Relaxed crystal structures

GeS3Cl (R32), relaxed in r2SCAN+D4:
{"group": "R32", "cell": {"a": 7.869, "c": 16.283}, "sites": [["Ge", "6c", 0, 0, 0.3256], ["Cl", "6c", 0, 0, 0.1945], ["S", "18f", 0.3737, 0.2629, 0.9575]]}

GaAlS3 (P-3m1), relaxed in r2SCAN+D4:
{"group": "P-3m1", "cell": {"a": 3.566, "c": 18.131}, "sites": [["Al", "2c", 0, 0, 0.1497], ["Ga", "2d", "2/3", "1/3", 0.3528], ["S", "2d", "1/3", "2/3", 0.0892], ["S", "2d", "2/3", "1/3", 0.2321], ["S", "2d", "1/3", "2/3", 0.4106]]}

ScGaS3 (P-3m1), relaxed in r2SCAN+D4:
{"group": "P-3m1", "cell": {"a": 3.707, "c": 18.255}, "sites": [["Sc", "2c", 0, 0, 0.1525], ["Ga", "2d", "2/3", "1/3", 0.359], ["S", "2d", "1/3", "2/3", 0.0854], ["S", "2d", "2/3", "1/3", 0.2396], ["S", "2d", "1/3", "2/3", 0.4123]]}

GaAlS3 (R-3m), relaxed in r2SCAN+D4:
{"group": "R-3m", "cell": {"a": 3.567, "c": 54.343}, "sites": [["Al", "6c", 0, 0, 0.0498], ["Ga", "6c", 0, 0, 0.7843], ["S", "6c", 0, 0, 0.363], ["S", "6c", 0, 0, 0.744], ["S", "6c", 0, 0, 0.1369]]}

GaAlS3 (P-3m1), relaxed in r2SCAN:
{"group": "P-3m1", "cell": {"a": 3.58, "c": 18.675}, "sites": [["Al", "2c", 0, 0, 0.1525], ["Ga", "2d", "2/3", "1/3", 0.3502], ["S", "2d", "1/3", "2/3", 0.0938], ["S", "2d", "2/3", "1/3", 0.2328], ["S", "2d", "1/3", "2/3", 0.4063]]}

GaAlS3 (Pnma), relaxed in r2SCAN+D4:
{"group": "Pnma", "cell": {"a": 9.247, "b": 3.525, "c": 12.276}, "sites": [["Al", "4c", 0.1202, 0.25, 0.1038], ["Ga", "4c", 0.0392, 0.25, 0.7079], ["S", "4c", 0.0618, 0.25, 0.8979], ["S", "4c", 0.709, 0.25, 0.92], ["S", "4c", 0.1154, 0.25, 0.2994]]}

GaAlS3 (C2/m), relaxed in r2SCAN+D4:
{"group": "C2/m", "cell": {"a": 15.306, "b": 3.605, "c": 6.958, "beta": 102.82}, "sites": [["Ga", "4i", 0.0868, 0, 0.8022], ["Al", "4i", 0.3379, 0, 0.6829], ["S", "4i", 0.1765, 0, 0.1069], ["S", "4i", 0.5021, 0, 0.2546], ["S", "4i", 0.1728, 0, 0.5638]]}

GaAlS3 (Cc), relaxed in r2SCAN+D4:
{"group": "Cc", "cell": {"a": 11.151, "b": 6.402, "c": 7.031, "beta": 121.26}, "sites": [["Ga", "4a", 0, 0.0663, 0], ["Al", "4a", 0.3417, 0.0948, 0.0107], ["S", "4a", 0.1382, 0.0886, 0.3848], ["S", "4a", 0.4685, 0.0847, 0.3914], ["S", "4a", 0.7973, 0.0897, 0.3745]]}
